Relaxed structures from a DFT study of gaseous BN; name: boron mononitride

They can include metastable forms and fragments. An ion may have rearranged or come apart. Learned potentials proposed many of the starting structures.

The neutral form of the molecule with SMILES [B]=[N] (1 B and 1 N atoms, triplet), relaxed in ωB97X-D3(BJ):
2
pbc="F F F"
B 0.658 -0.023 -0.016
N -0.658 0.023 0.016

The cation of the molecule with SMILES [B]=[N] (1 B and 1 N atoms, charge +1, quartet), relaxed in ωB97X-D3(BJ):
2
pbc="F F F"
B 0.721 -0.001 -0.036
N -0.721 0.001 0.036

The anion of the molecule with SMILES [B]=[N] (1 B and 1 N atoms, charge -1, doublet), relaxed in ωB97X-D3(BJ):
2
pbc="F F F"
B 0.636 -0.024 -0.009
N -0.636 0.024 0.009
